Relaxed point defects in BaTi5O11 (P21/c)

Each is one defect in a periodic cell, named by the atoms that it adds and removes. Nearby atoms may have rearranged, and its site needn't be the most stable one. Unless it was free, the lattice is the bulk crystal's, which may come from another functional.

Al in place of one Ti atom (AlBa8O88Ti39, atomic moments summing to 0.8 μB), loosely relaxed in r2SCAN:
136
Lattice="-6.4276 0 7.581 -8.6621 0 -7.5854 0 -14.0913 0" pbc="T T T"
Ti -9.456 -2.261 -6.398
O -8.134 -0.997 -6.309
Ti -8.047 -9.538 -6.137
O -7.875 -5.761 -5.857
Ba -9.934 -12.932 -5.803
Ti -6.437 -7.171 -5.568
O -10.689 -1.453 -5.005
O -9.286 -10.425 -4.782
O -9.047 -3.393 -4.74
O -7.466 -13.04 -4.645
O -7.552 -8.435 -4.462
O -5.874 -1.164 -4.403
Ti -7.569 -4.601 -4.314
Ti -6.198 -11.818 -4.206
O -6.024 -5.816 -3.988
O -4.405 -10.613 -3.844
O -11.799 -3.482 -3.745
O -10.182 -8.281 -3.59
Ti -9.993 -2.297 -3.408
Ti -8.629 -9.498 -3.264
O -10.326 -12.912 -3.132
O -8.648 -5.673 -3.116
O -8.74 -1.047 -2.99
O -7.156 -10.698 -2.854
O -6.916 -3.669 -2.807
O -5.522 -12.642 -2.592
Ti -12.69 -4.768 -2.605
Ti -5.144 -4.763 -2.604
O -11.374 -6.031 -2.5
O -3.828 -6.029 -2.493
Ti -3.736 -11.636 -2.355
Ti -11.352 -11.576 -2.347
Ba -5.575 -8.207 -2.05
O -11.091 -1.297 -2.06
O -3.522 -1.272 -2.06
O -2.284 -10.443 -1.955
Ba -13.128 -8.205 -2.039
Ti -9.776 -6.934 -2.021
O -9.833 -10.479 -1.943
Ti -9.656 -13.988 -1.793
O -9.593 -3.412 -1.846
Ti -2.053 -13.951 -1.743
O -8.346 -8.343 -1.73
Ba -6.3 -1.159 -1.743
Ti -8.12 -4.598 -1.434
O -8.106 -13.048 -1.264
Ti -6.741 -11.805 -1.199
O -13.912 -5.586 -1.218
O -6.364 -5.592 -1.214
O -12.5 -10.746 -0.957
O -4.967 -10.715 -0.994
O -12.263 -3.654 -0.948
O -4.724 -3.639 -0.947
O -10.699 -8.107 -0.812
O -3.14 -8.096 -0.801
O -3.218 -12.707 -0.678
O -10.87 -12.726 -0.621
O -9.125 -5.886 -0.616
O -1.58 -5.868 -0.614
Ti -10.765 -2.48 -0.529
Ti -3.234 -2.45 -0.528
Ti -9.474 -9.362 -0.382
Ti -1.882 -9.319 -0.381
O -9.241 -1.245 -0.196
O -1.687 -1.214 -0.191
O -7.625 -10.534 -0.059
O -0.06 -10.537 -0.052
O -7.471 -3.569 0.05
O -13.201 -12.932 0.103
O -15.013 -3.555 0.05
O -5.85 -12.867 0.176
Ti -13.2 -4.762 0.386
Ti -5.655 -4.76 0.39
Ti -4.306 -11.633 0.513
Al -11.876 -11.59 0.583
O -13.515 -8.21 0.617
O -5.976 -8.208 0.613
O -11.844 -1.407 0.681
O -4.319 -1.374 0.671
O -11.948 -5.993 0.804
O -4.404 -5.992 0.803
O -10.417 -10.465 0.931
O -2.821 -10.448 0.947
O -10.122 -3.399 0.991
O -2.58 -3.369 0.983
O -8.746 -8.522 1.206
O -1.186 -8.5 1.215
Ti -8.357 -2.289 1.189
O -7.042 -1.021 1.28
Ti -6.973 -9.504 1.428
Ba -8.823 -12.932 1.747
O -6.758 -5.759 1.726
O -13.036 -10.702 1.788
O -5.497 -10.682 1.817
Ti -12.922 -0.127 1.765
Ti -5.453 -0.126 1.752
O -11.548 -12.761 2.029
Ti -5.315 -7.167 2.023
Ba -9.508 -5.905 2.046
Ba -1.97 -5.882 2.043
O -12.812 -3.645 1.956
O -5.264 -3.642 1.954
O -4.016 -12.801 2.056
Ti -3.794 -2.46 2.349
Ti -11.331 -2.484 2.353
O -11.267 -8.068 2.497
O -3.718 -8.057 2.493
Ti -9.98 -9.364 2.561
Ti -2.389 -9.315 2.594
O -9.569 -1.461 2.576
O -8.184 -10.427 2.802
O -7.932 -3.395 2.849
O -6.372 -13.032 2.965
O -6.448 -8.426 3.107
O -4.795 -1.163 3.162
Ti -6.455 -4.589 3.261
Ti -5.119 -11.808 3.371
O -4.91 -5.818 3.593
O -3.3 -10.584 3.74
O -10.679 -3.489 3.849
O -9.068 -8.27 3.983
Ti -8.857 -2.262 4.186
Ti -7.568 -9.468 4.304
O -9.147 -12.917 4.42
O -7.535 -5.662 4.468
O -7.595 -1.042 4.608
O -6.038 -10.687 4.74
O -5.799 -3.669 4.773
O -4.409 -12.631 4.967
Ti -8.657 -6.913 5.564
O -8.477 -3.393 5.747
Ba -5.162 -1.16 5.831
O -7.218 -8.327 5.855
Ti -7.009 -4.573 6.145
Ti -5.589 -11.731 6.33
O -6.884 -13.068 6.353

Al in place of one Ti atom (AlBa8O88Ti39, charge +2, atomic moments summing to 0.9 μB), loosely relaxed in r2SCAN:
136
Lattice="-6.4276 0 7.581 -8.6621 0 -7.5854 0 -14.0913 0" pbc="T T T"
Ti -9.492 -2.249 -6.408
O -8.144 -1.018 -6.329
Ti -8.115 -9.537 -6.141
O -7.792 -5.775 -5.919
Ba -9.895 -12.93 -5.823
O -6.625 -10.68 -5.716
Ti -6.533 -7.249 -5.367
O -10.673 -1.453 -5.043
O -9.003 -3.376 -4.793
O -9.302 -10.407 -4.72
O -7.474 -13.053 -4.594
O -7.559 -8.391 -4.353
O -5.921 -1.214 -4.443
Ti -7.546 -4.579 -4.348
Ti -6.259 -11.802 -4.196
O -5.99 -5.827 -4.044
O -4.415 -10.597 -3.823
O -11.762 -3.513 -3.786
O -10.193 -8.229 -3.55
Ti -9.946 -2.286 -3.414
O -10.279 -12.884 -3.157
Ti -8.706 -9.552 -3.185
O -8.617 -5.682 -3.248
O -8.723 -1.027 -3.01
O -6.889 -3.686 -2.853
O -7.19 -10.677 -2.8
O -5.524 -12.651 -2.567
Ti -12.581 -4.834 -2.622
Ti -5.118 -4.762 -2.64
O -11.283 -6.062 -2.53
O -3.824 -6.046 -2.512
Ti -3.776 -11.644 -2.355
Ti -11.335 -11.64 -2.345
Al -9.643 -6.849 -2.312
Ba -13.187 -8.219 -2.094
O -11.069 -1.289 -2.097
O -3.535 -1.287 -2.088
Ba -5.604 -8.206 -1.978
O -2.294 -10.463 -1.913
O -9.89 -10.402 -1.877
O -9.584 -3.398 -1.886
Ti -9.64 -13.969 -1.772
Ti -2.088 -13.977 -1.781
Ba -6.309 -1.208 -1.774
O -8.59 -8.272 -1.638
Ti -8.142 -4.642 -1.451
O -8.048 -13.072 -1.276
O -13.874 -5.616 -1.258
O -6.356 -5.603 -1.252
Ti -6.666 -11.889 -1.191
O -12.522 -10.699 -0.963
O -4.964 -10.732 -0.963
O -12.253 -3.673 -0.977
O -4.717 -3.647 -0.985
O -3.155 -8.094 -0.791
O -9.168 -5.916 -0.782
O -10.774 -12.709 -0.66
O -3.222 -12.72 -0.666
O -1.565 -5.892 -0.656
Ti -10.76 -2.465 -0.563
Ti -3.244 -2.443 -0.548
Ti -9.128 -9.543 -0.281
Ti -1.913 -9.307 -0.344
O -11.459 -7.104 -0.163
O -9.228 -1.241 -0.226
O -1.684 -1.231 -0.228
O -7.614 -10.544 -0.012
O -0.086 -10.537 -0.018
O -14.978 -3.584 0.011
O -7.47 -3.602 0.028
O -13.391 -12.851 0.204
O -5.84 -12.878 0.209
Ti -5.662 -4.764 0.333
Ti -13.396 -4.632 0.29
Ti -4.259 -11.659 0.536
Ti -11.851 -11.648 0.522
O -5.968 -8.211 0.644
O -11.812 -6.077 0.647
O -13.541 -8.218 0.701
O -11.85 -1.384 0.65
O -4.304 -1.382 0.656
O -4.393 -5.992 0.77
O -10.368 -10.407 0.933
O -10.102 -3.391 0.942
O -2.826 -10.439 0.982
O -2.561 -3.377 0.951
O -8.731 -8.495 1.217
O -1.185 -8.499 1.249
Ti -8.344 -2.308 1.162
O -7.024 -1.041 1.276
Ti -6.857 -9.466 1.603
O -6.73 -5.751 1.703
Ba -8.791 -12.974 1.772
Ti -5.434 -0.158 1.76
Ti -12.972 -0.144 1.752
O -5.471 -10.701 1.857
O -12.724 -3.718 1.861
O -5.246 -3.64 1.912
Ti -5.288 -7.104 2.013
Ba -9.437 -5.889 1.991
Ba -1.94 -5.868 1.985
O -11.557 -12.793 2.082
O -3.995 -12.817 2.079
Ti -11.315 -2.483 2.311
Ti -3.751 -2.476 2.344
O -11.283 -8.062 2.501
O -3.715 -8.043 2.506
O -9.571 -1.47 2.544
Ti -9.966 -9.317 2.62
Ti -2.419 -9.292 2.65
O -8.182 -10.43 2.826
O -7.919 -3.403 2.821
O -6.35 -13.066 2.991
O -6.431 -8.439 3.145
Ti -6.376 -4.53 3.218
O -4.768 -1.193 3.158
Ti -5.108 -11.842 3.406
O -4.886 -5.825 3.564
O -3.294 -10.585 3.772
O -10.66 -3.493 3.813
O -9.07 -8.287 3.999
Ti -8.863 -2.282 4.149
O -9.188 -12.915 4.412
Ti -7.583 -9.584 4.393
O -7.52 -5.672 4.444
O -7.615 -1.043 4.569
O -6.047 -10.713 4.748
O -5.782 -3.671 4.75
O -4.388 -12.642 5.024
Ti -8.666 -6.945 5.528
O -8.476 -3.405 5.719
Ba -5.17 -1.169 5.805
O -7.232 -8.356 5.87
Ti -7.055 -4.618 6.021
O -6.928 -13.075 6.288
Ti -5.618 -11.814 6.407

Al in place of one Ti atom (AlBa8O88Ti39, charge -1), loosely relaxed in r2SCAN:
136
Lattice="-6.4276 0 7.581 -8.6621 0 -7.5854 0 -14.0913 0" pbc="T T T"
Ti -9.466 -2.287 -6.398
O -8.163 -1.012 -6.28
Ti -8.059 -9.478 -6.135
O -7.886 -5.719 -5.888
Ba -9.904 -12.93 -5.829
O -6.597 -10.686 -5.745
O -10.699 -1.459 -5.009
O -9.299 -10.428 -4.771
O -9.062 -3.398 -4.736
O -7.47 -13.036 -4.592
O -7.576 -8.453 -4.473
Ti -7.573 -4.618 -4.37
O -5.92 -1.179 -4.412
Ti -6.223 -11.808 -4.178
O -6.023 -5.816 -4.001
O -4.398 -10.597 -3.837
O -11.82 -3.476 -3.722
O -10.19 -8.275 -3.591
Ti -9.995 -2.286 -3.407
Ti -8.618 -9.473 -3.29
O -10.296 -12.933 -3.164
O -8.657 -5.672 -3.132
O -8.741 -1.062 -2.98
O -7.152 -10.698 -2.838
O -6.921 -3.675 -2.819
O -5.506 -12.636 -2.577
Ti -12.715 -4.77 -2.553
Ti -5.167 -4.768 -2.621
O -11.373 -6.025 -2.494
O -3.836 -6.033 -2.492
Ti -11.28 -11.626 -2.351
Ti -3.746 -11.623 -2.354
Ba -5.584 -8.209 -2.069
O -11.097 -1.29 -2.058
O -3.544 -1.292 -2.059
O -2.271 -10.452 -1.953
Ba -13.131 -8.194 -2.041
Ti -9.772 -6.913 -2.026
O -9.831 -10.456 -1.942
Ti -2.102 -13.974 -1.764
O -9.618 -3.413 -1.838
Ba -6.295 -1.167 -1.751
Ti -9.654 -13.984 -1.747
O -8.329 -8.329 -1.728
Ti -8.121 -4.573 -1.46
O -8.047 -13.082 -1.292
Ti -6.73 -11.816 -1.191
O -6.368 -5.594 -1.219
O -13.9 -5.55 -1.18
O -12.503 -10.715 -0.982
O -4.955 -10.716 -0.982
O -12.316 -3.634 -0.905
O -4.73 -3.646 -0.947
O -10.683 -8.098 -0.802
O -3.145 -8.109 -0.805
O -10.77 -12.72 -0.67
O -3.222 -12.716 -0.674
O -9.113 -5.875 -0.629
O -1.594 -5.878 -0.61
Ti -10.831 -2.5 -0.547
Ti -3.232 -2.473 -0.534
Ti -9.43 -9.331 -0.405
Ti -1.88 -9.329 -0.385
O -9.247 -1.228 -0.198
O -1.689 -1.235 -0.197
O -7.609 -10.54 -0.05
O -0.07 -10.538 -0.041
O -7.484 -3.562 0.042
O -14.954 -3.564 0.068
O -13.395 -12.863 0.199
O -5.844 -12.871 0.197
Ti -5.661 -4.767 0.387
Al -13.3 -4.649 0.378
Ti -11.85 -11.635 0.53
Ti -4.305 -11.643 0.533
O -13.515 -8.215 0.579
O -5.958 -8.218 0.618
O -11.87 -1.375 0.675
O -4.317 -1.387 0.675
O -4.403 -5.989 0.809
O -11.979 -5.917 0.783
O -10.359 -10.451 0.945
O -2.817 -10.452 0.948
O -10.143 -3.38 0.978
O -2.577 -3.386 0.988
O -8.716 -8.507 1.211
O -1.179 -8.501 1.218
Ti -8.388 -2.268 1.174
O -7.042 -1.023 1.294
Ti -6.96 -9.512 1.435
O -6.758 -5.764 1.728
Ba -8.791 -12.932 1.751
O -5.486 -10.694 1.837
Ti -12.974 -0.131 1.765
Ti -5.437 -0.139 1.757
Ti -12.796 -7.056 1.876
O -12.822 -3.653 1.907
Ti -5.312 -7.17 2.027
Ba -9.514 -5.875 2.013
Ba -1.965 -5.891 2.049
O -5.272 -3.65 1.955
O -11.545 -12.81 2.066
O -3.999 -12.814 2.065
Ti -11.387 -2.505 2.331
Ti -3.792 -2.477 2.364
O -3.716 -8.066 2.492
O -11.252 -8.049 2.459
Ti -9.951 -9.309 2.589
Ti -2.395 -9.337 2.607
O -9.577 -1.463 2.573
O -8.164 -10.426 2.808
O -7.949 -3.415 2.843
O -6.351 -13.045 2.984
O -6.434 -8.426 3.115
O -4.796 -1.176 3.172
Ti -6.456 -4.594 3.265
Ti -5.101 -11.818 3.411
O -4.916 -5.826 3.612
O -3.285 -10.613 3.74
O -10.693 -3.492 3.834
O -9.064 -8.273 3.991
Ti -8.877 -2.29 4.169
Ti -7.52 -9.498 4.317
O -9.178 -12.924 4.41
O -7.525 -5.674 4.486
O -7.624 -1.058 4.592
O -6.034 -10.693 4.74
O -5.812 -3.66 4.768
O -4.394 -12.638 5.009
Ti -8.668 -6.92 5.559
O -8.469 -3.404 5.754
Ba -5.186 -1.162 5.831
O -7.216 -8.331 5.858
Ti -6.985 -4.611 6.154
O -6.932 -13.079 6.287
Ti -5.614 -11.805 6.404

Sc in place of one Ti atom (Ba8O88ScTi39, charge -1), loosely relaxed in r2SCAN:
136
Lattice="-6.4276 0 7.581 -8.6621 0 -7.5854 0 -14.0913 0" pbc="T T T"
O -8.611 -3.551 -7.539
Ti -9.486 -2.275 -6.393
O -8.166 -1.012 -6.3
Ti -8.073 -9.526 -6.133
O -7.87 -5.748 -5.85
Ba -9.901 -12.932 -5.844
O -6.589 -10.694 -5.743
Ti -6.439 -7.166 -5.555
O -10.71 -1.444 -5.018
O -9.271 -10.457 -4.795
O -9.052 -3.372 -4.753
O -7.47 -13.042 -4.596
O -7.553 -8.427 -4.46
O -5.919 -1.172 -4.415
Ti -7.548 -4.551 -4.305
Ti -6.209 -11.829 -4.177
O -6.01 -5.802 -4.001
O -4.394 -10.609 -3.833
O -11.82 -3.467 -3.755
O -10.19 -8.345 -3.628
Ti -9.999 -2.272 -3.412
Ti -8.638 -9.531 -3.255
O -10.296 -12.938 -3.183
O -8.609 -5.564 -3.122
O -8.738 -1.056 -2.993
O -7.138 -10.72 -2.845
O -6.862 -3.619 -2.833
O -5.487 -12.651 -2.58
O -11.495 -6.012 -2.556
Ti -12.723 -4.748 -2.61
Ti -5.145 -4.746 -2.607
O -3.836 -6.034 -2.492
Ti -11.292 -11.647 -2.362
Ti -3.737 -11.628 -2.353
O -11.099 -1.273 -2.073
O -3.548 -1.274 -2.068
O -9.811 -10.494 -1.97
O -2.26 -10.453 -1.952
Ba -13.114 -8.202 -2.025
Ba -5.58 -8.212 -2.047
Sc -9.777 -6.93 -2.032
Ti -9.644 -13.972 -1.765
Ti -2.1 -13.966 -1.769
O -9.625 -3.381 -1.846
O -8.299 -8.435 -1.702
Ba -6.297 -1.161 -1.747
Ti -8.131 -4.568 -1.425
O -8.038 -13.087 -1.301
Ti -6.718 -11.822 -1.192
O -13.944 -5.575 -1.223
O -6.352 -5.569 -1.227
O -12.494 -10.725 -0.985
O -4.95 -10.718 -0.985
O -12.291 -3.628 -0.959
O -4.713 -3.636 -0.951
O -3.141 -8.109 -0.804
O -10.769 -12.728 -0.682
O -3.214 -12.717 -0.68
O -10.726 -8.213 -0.714
O -1.598 -5.87 -0.62
O -9.045 -5.78 -0.528
Ti -10.79 -2.454 -0.545
Ti -3.24 -2.443 -0.534
Ti -9.448 -9.362 -0.39
Ti -1.88 -9.329 -0.391
O -9.252 -1.212 -0.207
O -1.703 -1.218 -0.203
O -7.586 -10.592 -0.016
O -7.43 -3.479 0.026
O -13.393 -12.868 0.196
O -5.83 -12.878 0.192
Ti -13.214 -4.765 0.383
Ti -5.66 -4.751 0.384
Ti -11.842 -11.645 0.53
Ti -4.301 -11.642 0.53
O -13.52 -8.212 0.628
O -5.971 -8.216 0.617
O -11.871 -1.366 0.668
O -4.334 -1.373 0.669
O -11.96 -5.996 0.785
O -4.405 -5.982 0.806
O -2.801 -10.471 0.929
O -10.344 -10.505 0.981
O -10.126 -3.364 0.97
O -2.593 -3.372 0.981
O -8.716 -8.53 1.227
O -1.172 -8.51 1.214
Ti -8.36 -2.271 1.171
O -7.056 -0.988 1.301
Ti -6.961 -9.514 1.436
Ba -8.791 -12.923 1.743
O -6.772 -5.749 1.697
O -5.465 -10.686 1.837
Ti -12.986 -0.131 1.755
Ti -5.447 -0.12 1.762
O -12.797 -3.629 1.916
Ti -5.312 -7.164 2.027
Ba -9.531 -5.889 2.042
Ba -1.964 -5.881 2.049
O -5.28 -3.634 1.951
O -11.543 -12.825 2.061
O -3.998 -12.812 2.065
Ti -11.338 -2.456 2.342
Ti -3.808 -2.46 2.348
O -11.261 -8.072 2.495
O -3.716 -8.069 2.474
Ti -9.938 -9.334 2.599
Ti -2.393 -9.346 2.593
O -9.589 -1.438 2.572
O -8.155 -10.437 2.824
O -7.957 -3.39 2.82
O -6.354 -13.024 2.982
O -6.433 -8.426 3.115
Ti -6.473 -4.596 3.248
O -4.805 -1.165 3.171
Ti -5.097 -11.803 3.403
O -4.969 -5.819 3.566
O -3.282 -10.628 3.733
O -10.669 -3.48 3.824
O -9.059 -8.278 3.99
Ti -8.88 -2.273 4.161
Ti -7.513 -9.497 4.319
O -9.166 -12.919 4.403
O -7.564 -5.662 4.457
O -7.619 -1.053 4.589
O -6.02 -10.685 4.744
O -5.854 -3.651 4.759
O -4.394 -12.646 5.004
Ti -8.666 -6.918 5.554
O -8.501 -3.393 5.737
Ba -5.19 -1.16 5.834
O -7.213 -8.324 5.858
Ti -7.031 -4.57 6.137
O -6.925 -13.076 6.284
Ti -5.601 -11.816 6.393
O -6.482 -10.533 7.529

Sc in place of one Ti atom (Ba8O88ScTi39, charge +1), loosely relaxed in r2SCAN:
136
Lattice="-6.4276 0 7.581 -8.6621 0 -7.5854 0 -14.0913 0" pbc="T T T"
Ti -9.524 -2.254 -6.434
O -8.171 -1.017 -6.344
Ti -8.049 -9.475 -6.154
Ba -9.896 -12.913 -5.837
O -7.934 -5.839 -5.751
O -6.607 -10.698 -5.746
Ti -6.512 -7.178 -5.335
O -10.682 -1.455 -5.019
O -9.258 -10.41 -4.787
O -8.968 -3.387 -4.794
O -7.462 -13.09 -4.594
O -5.994 -1.338 -4.468
O -7.519 -8.431 -4.411
Ti -6.229 -11.834 -4.191
Ti -7.678 -4.72 -4.218
O -4.423 -10.579 -3.847
O -6.153 -5.956 -3.8
O -11.769 -3.526 -3.815
O -10.182 -8.294 -3.577
Ti -9.94 -2.289 -3.42
O -10.291 -12.932 -3.175
Ti -8.685 -9.567 -3.204
O -8.732 -5.685 -3.072
O -8.717 -1.052 -3.004
O -7.159 -10.713 -2.848
O -6.928 -3.699 -2.812
Ti -12.699 -4.78 -2.656
O -5.5 -12.636 -2.586
Ti -5.165 -4.748 -2.6
O -11.415 -6.072 -2.483
O -3.858 -6.036 -2.499
Ti -11.316 -11.664 -2.363
Ti -3.756 -11.606 -2.367
Ba -13.149 -8.238 -2.051
O -11.065 -1.304 -2.096
O -3.541 -1.259 -2.095
O -2.267 -10.442 -1.951
Ba -5.61 -8.207 -1.987
Ti -9.83 -6.957 -1.973
O -9.82 -10.471 -1.94
O -9.578 -3.409 -1.863
Ti -9.639 -13.981 -1.756
Ti -2.106 -13.932 -1.781
Ba -6.303 -1.163 -1.785
O -8.368 -8.34 -1.707
Ti -8.131 -4.597 -1.379
O -8.039 -13.08 -1.304
Ti -6.72 -11.817 -1.19
O -6.392 -5.59 -1.182
O -12.269 -3.632 -1.078
O -12.494 -10.72 -0.982
O -4.956 -10.707 -0.987
O -4.73 -3.642 -0.981
O -10.717 -8.109 -0.755
O -3.142 -8.109 -0.797
O -10.771 -12.732 -0.681
O -3.223 -12.7 -0.693
O -1.601 -5.869 -0.662
O -9.171 -5.869 -0.585
Ti -10.81 -2.502 -0.571
Ti -3.276 -2.402 -0.54
Ti -9.436 -9.348 -0.353
Ti -1.865 -9.328 -0.381
O -9.252 -1.215 -0.219
O -1.728 -1.193 -0.212
O -7.622 -10.54 -0.048
O -7.449 -3.523 0.029
O -13.399 -12.869 0.186
O -5.84 -12.854 0.195
Sc -13.473 -4.675 0.264
Ti -5.618 -4.779 0.367
Ti -11.861 -11.664 0.52
Ti -4.296 -11.632 0.52
O -5.979 -8.214 0.622
O -4.336 -1.361 0.648
O -13.456 -8.119 0.691
O -11.894 -1.471 0.663
O -4.386 -6.013 0.77
O -2.795 -10.452 0.945
O -10.07 -3.364 0.95
O -2.598 -3.358 0.95
O -10.367 -10.463 0.96
Ti -8.342 -2.26 1.136
O -8.724 -8.506 1.212
O -1.156 -8.492 1.22
O -7.045 -0.983 1.281
Ti -6.959 -9.513 1.439
O -11.88 -5.321 1.414
Ba -8.78 -12.902 1.732
O -6.736 -5.746 1.687
O -5.476 -10.677 1.831
Ti -13.001 -0.179 1.758
Ti -5.442 -0.112 1.759
O -5.255 -3.621 1.911
Ti -5.313 -7.17 2.028
Ba -2.014 -5.887 2.011
O -12.47 -4.078 2.013
O -11.56 -12.852 2.055
O -3.997 -12.799 2.06
Ba -9.393 -5.902 2.119
Ti -11.18 -2.453 2.348
Ti -3.764 -2.454 2.35
O -11.236 -7.991 2.422
O -3.712 -8.073 2.485
Ti -9.968 -9.309 2.598
Ti -2.385 -9.325 2.603
O -9.592 -1.429 2.567
O -8.182 -10.417 2.805
O -7.926 -3.36 2.812
O -6.349 -13.027 2.984
O -6.441 -8.417 3.109
Ti -6.409 -4.534 3.186
O -4.779 -1.166 3.155
Ti -5.102 -11.793 3.385
O -4.908 -5.809 3.516
O -3.264 -10.614 3.738
O -10.643 -3.495 3.853
O -9.078 -8.268 3.983
Ti -8.825 -2.275 4.189
Ti -7.53 -9.507 4.313
O -9.178 -12.896 4.393
O -7.571 -5.636 4.408
O -7.601 -1.03 4.589
O -6.026 -10.674 4.73
O -5.806 -3.643 4.71
O -4.394 -12.632 5.001
Ti -8.705 -6.953 5.55
O -8.516 -3.384 5.716
O -7.229 -8.322 5.842
Ba -5.179 -1.145 5.805
Ti -7.088 -4.611 6
O -5.314 -5.638 6.207
O -6.937 -13.042 6.287
Ti -5.605 -11.798 6.384
O -6.455 -10.474 7.515
O -6.449 -3.505 7.539

Sc in place of one Ti atom (Ba8O88ScTi39, charge +3), loosely relaxed in r2SCAN:
136
Lattice="-6.4276 0 7.581 -8.6621 0 -7.5854 0 -14.0913 0" pbc="T T T"
Ti -9.486 -2.246 -6.374
O -8.139 -1.023 -6.312
Ti -8.094 -9.525 -6.17
O -7.79 -5.755 -5.902
Ba -9.897 -12.94 -5.835
O -6.623 -10.675 -5.737
Ti -6.545 -7.237 -5.433
O -10.681 -1.472 -5.007
O -9.283 -10.436 -4.767
O -8.995 -3.376 -4.771
O -7.478 -13.048 -4.596
O -7.57 -8.388 -4.404
O -5.911 -1.204 -4.422
Ti -7.501 -4.531 -4.343
Ti -6.254 -11.801 -4.214
O -5.976 -5.814 -4.066
O -4.419 -10.581 -3.837
O -11.751 -3.577 -3.753
O -10.223 -8.325 -3.551
Ti -9.95 -2.305 -3.385
O -10.279 -12.898 -3.17
Ti -8.695 -9.611 -3.214
O -8.604 -5.576 -3.179
O -8.717 -1.058 -2.995
O -6.839 -3.649 -2.85
O -7.183 -10.722 -2.818
O -5.506 -12.666 -2.591
Ti -5.096 -4.759 -2.638
Ti -12.854 -4.661 -2.63
O -3.822 -6.062 -2.546
Ti -11.346 -11.667 -2.354
Ti -3.79 -11.649 -2.377
Sc -9.575 -6.908 -2.117
O -11.069 -1.291 -2.093
O -3.527 -1.281 -2.076
Ba -5.587 -8.237 -2.01
O -11.504 -6.082 -1.966
O -2.304 -10.467 -1.922
O -9.889 -10.427 -1.895
Ti -9.639 -13.976 -1.786
Ti -2.092 -13.958 -1.783
O -9.599 -3.411 -1.837
Ba -6.278 -1.205 -1.756
O -8.37 -8.472 -1.602
Ti -8.084 -4.549 -1.417
O -8.04 -13.098 -1.291
O -6.311 -5.577 -1.25
Ti -6.646 -11.932 -1.198
O -13.98 -5.573 -1.222
O -4.966 -10.75 -0.974
O -12.524 -10.702 -0.98
O -4.673 -3.652 -0.979
O -12.345 -3.571 -0.971
O -3.165 -8.105 -0.801
O -10.786 -12.722 -0.679
O -3.218 -12.726 -0.679
O -11.595 -6.813 -0.66
O -1.63 -5.893 -0.649
O -8.956 -5.826 -0.555
Ti -10.787 -2.452 -0.542
Ti -3.208 -2.427 -0.523
Ti -9.071 -9.694 -0.281
Ti -1.911 -9.315 -0.345
O -9.23 -1.23 -0.216
O -1.684 -1.22 -0.203
O -0.084 -10.51 -0.053
O -7.577 -10.668 0.049
O -15.025 -3.574 0.03
O -7.378 -3.514 0.029
O -13.405 -12.852 0.194
O -5.812 -12.92 0.193
Ti -5.607 -4.728 0.321
Ti -13.414 -4.58 0.311
Ti -11.87 -11.67 0.503
Ti -4.261 -11.682 0.522
O -11.81 -5.967 0.459
O -13.513 -8.203 0.647
O -5.951 -8.22 0.628
O -11.836 -1.36 0.67
O -4.298 -1.406 0.689
O -4.372 -5.988 0.783
O -10.36 -10.464 0.933
O -10.098 -3.376 0.947
O -2.815 -10.462 0.961
O -2.556 -3.384 0.971
Ti -8.347 -2.272 1.144
O -8.741 -8.537 1.161
O -1.184 -8.504 1.239
O -7.028 -1.023 1.299
Ti -6.847 -9.477 1.602
O -6.722 -5.757 1.72
Ba -8.793 -12.968 1.764
O -5.455 -10.704 1.846
Ti -5.429 -0.166 1.79
Ti -12.971 -0.144 1.773
O -12.72 -3.69 1.866
O -5.242 -3.658 1.945
Ti -5.27 -7.132 1.976
Ba -1.913 -5.876 1.95
O -11.562 -12.8 2.07
O -3.995 -12.83 2.074
Ba -9.481 -5.868 2.052
Ti -11.282 -2.447 2.332
O -11.27 -8.036 2.39
Ti -3.753 -2.484 2.355
O -3.709 -8.055 2.498
Ti -9.981 -9.317 2.568
Ti -2.424 -9.339 2.625
O -9.559 -1.457 2.555
O -8.186 -10.432 2.809
O -7.92 -3.407 2.829
O -6.349 -13.068 2.991
O -6.437 -8.442 3.125
Ti -6.464 -4.557 3.162
O -4.765 -1.214 3.184
Ti -5.104 -11.842 3.395
O -4.831 -5.821 3.613
O -3.302 -10.614 3.753
O -10.642 -3.494 3.807
O -9.086 -8.291 3.971
Ti -8.861 -2.263 4.177
O -9.178 -12.909 4.401
Ti -7.623 -9.604 4.383
O -7.518 -5.673 4.449
O -7.605 -1.04 4.582
O -6.058 -10.714 4.729
O -5.786 -3.652 4.742
O -4.398 -12.647 5.017
Ba -4.651 -8.284 5.415
Ti -8.688 -6.975 5.517
O -8.478 -3.394 5.722
Ba -5.178 -1.124 5.842
O -7.256 -8.357 5.85
Ti -7.1 -4.644 6.063
O -6.937 -13.061 6.292
Ti -5.628 -11.799 6.392
